Relaxed structures: Pm-3m FeCo(110) on P63/mmc MgMoN2(10-12)

3 cells of FeCo(110) on 1 of MgMoN2(10-12), with [001] along [1-210]; the film is strained by +2.8% and −2.9% in the plane and +0.1% along its normal. The learned potential PET-MAD placed the film on the substrate, for up to three pairs of terminations. DFT then relaxed up to 6 Å on each side of the interface, with the rest of the substrate held and the rest of the film rigid, and the same atoms of each slab alone.

The interface (18 Co, 18 Fe, 20 Mg, 20 Mo and 40 N atoms), relaxed in r2SCAN+rVV10:
116
Lattice="2.9063 0 0 0 11.6483 0 0 0 48" pbc="T T F"
N 1.452 8.853 6.98
N 0 0.19 7.959
Mg 2.906 7.703 8.045
Mo 1.456 10.308 7.97
Mg 1.454 1.771 8.131
N 0.001 3.385 8.323
Mo 1.46 4.795 8.744
N 0 9.605 9.296
N 1.455 6.783 9.45
Mo 0.002 11.52 10.19
N 1.455 1.378 10.321
Mg 0.003 2.894 10.487
Mg 1.454 8.72 10.505
N 1.455 4.501 10.675
Mo 0.002 6.049 10.848
N 1.453 10.711 11.472
N 0.001 7.923 11.828
Mo 1.453 0.941 12.387
N 0 2.469 12.577
Mg 1.453 4.035 12.757
Mg 0 9.859 12.757
N 0 5.6 12.937
Mo 1.453 7.128 13.135
N 0 0.138 13.694
N 1.453 9.018 14.09
Mo 0 2.029 14.648
N 1.453 3.557 14.847
Mg 0 5.122 15.027
Mg 1.453 10.946 15.027
N 1.453 6.688 15.207
Mo 0 8.216 15.405
N 1.453 1.226 15.964
N 0 10.106 16.36
Mo 1.453 3.116 16.918
N 0 4.644 17.116
Mg 0 0.386 17.297
Mg 1.453 6.21 17.297
N 0 7.775 17.477
Mo 1.453 9.303 17.675
N 0 2.314 18.233
N 1.453 11.194 18.63
Mo 0 4.204 19.188
N 1.453 5.732 19.386
Mg 1.453 1.473 19.566
Mg 0 7.298 19.566
N 1.453 8.863 19.747
Mo 0 10.391 19.945
N 1.453 3.401 20.503
N 0 0.633 20.899
Mo 1.453 5.292 21.458
N 0 6.82 21.656
Mg 0 2.561 21.836
Mg 1.453 8.385 21.836
N 0 9.951 22.016
Mo 1.453 11.479 22.214
N 0 4.489 22.773
N 1.453 1.721 23.169
Mo 0 6.38 23.728
N 1.453 7.908 23.926
Mg 1.453 3.649 24.106
Mg 0 9.473 24.106
N 1.453 11.039 24.286
Mo 0 0.908 24.481
N 1.453 5.588 25.035
N 0 2.79 25.419
Mo 1.453 7.479 26.007
N 0 9.017 26.212
Mg 0 4.755 26.347
Mg 1.453 10.572 26.418
N 0 0.471 26.573
Mo 1.453 1.996 26.728
N 0 6.692 27.329
N 1.453 3.918 27.627
Mo 0 8.569 28.249
Mg 1.453 5.885 28.636
N 1.453 10.042 28.584
Mg 0 11.645 28.761
N 1.453 1.635 28.852
Mo 0 3.142 28.892
N 0 4.975 29.914
Fe 1.453 9.521 30.581
Fe 1.453 1.57 30.919
Co 0 7.485 31.003
Fe 1.453 5.509 31.22
Co 0 3.597 31.341
Co 0 11.343 31.335
Fe 1.453 7.527 32.968
Co 0 9.402 33.017
Co 0 1.649 33.105
Fe 1.453 11.346 33.126
Fe 1.453 3.567 33.169
Co 0 5.56 33.16
Fe 1.453 9.404 35.028
Fe 1.453 1.64 35.081
Co 0 3.595 35.125
Fe 1.453 5.555 35.097
Co 0 7.489 35.06
Co 0 11.347 35.102
Co 0 1.652 37.071
Fe 1.453 3.593 37.071
Co 0 5.535 37.071
Fe 1.453 7.476 37.071
Co 0 9.418 37.071
Fe 1.453 11.359 37.071
Fe 1.453 1.652 39.072
Co 0 3.593 39.072
Fe 1.453 5.535 39.072
Co 0 7.476 39.072
Fe 1.453 9.418 39.072
Co 0 11.359 39.072
Co 0 1.652 41.073
Fe 1.453 3.593 41.073
Co 0 5.535 41.073
Fe 1.453 7.476 41.073
Co 0 9.418 41.073
Fe 1.453 11.359 41.073

The strained slab of Pm-3m FeCo(110) alone (18 Co and 18 Fe atoms), relaxed in r2SCAN+rVV10:
36
Lattice="2.9063 0 0 0 11.6483 0 0 0 23.04" pbc="T T F"
Fe 1.448 1.608 6.542
Fe 1.448 5.491 6.542
Fe 1.448 9.374 6.542
Co 2.901 3.55 6.655
Co 2.901 7.432 6.655
Co 2.901 11.315 6.655
Fe 1.448 3.55 8.535
Fe 1.448 7.432 8.535
Fe 1.448 11.315 8.535
Co 2.901 1.608 8.554
Co 2.901 5.491 8.554
Co 2.901 9.374 8.554
Fe 1.448 1.608 10.535
Co 2.901 3.55 10.54
Fe 1.448 5.491 10.535
Co 2.901 7.432 10.54
Fe 1.448 9.374 10.535
Co 2.901 11.315 10.54
Co 2.901 1.608 12.521
Fe 1.448 3.55 12.521
Co 2.901 5.491 12.521
Fe 1.448 7.432 12.521
Co 2.901 9.374 12.521
Fe 1.448 11.315 12.521
Fe 1.448 1.608 14.522
Co 2.901 3.55 14.522
Fe 1.448 5.491 14.522
Co 2.901 7.432 14.522
Fe 1.448 9.374 14.522
Co 2.901 11.315 14.522
Co 2.901 1.608 16.523
Fe 1.448 3.55 16.523
Co 2.901 5.491 16.523
Fe 1.448 7.432 16.523
Co 2.901 9.374 16.523
Fe 1.448 11.315 16.523
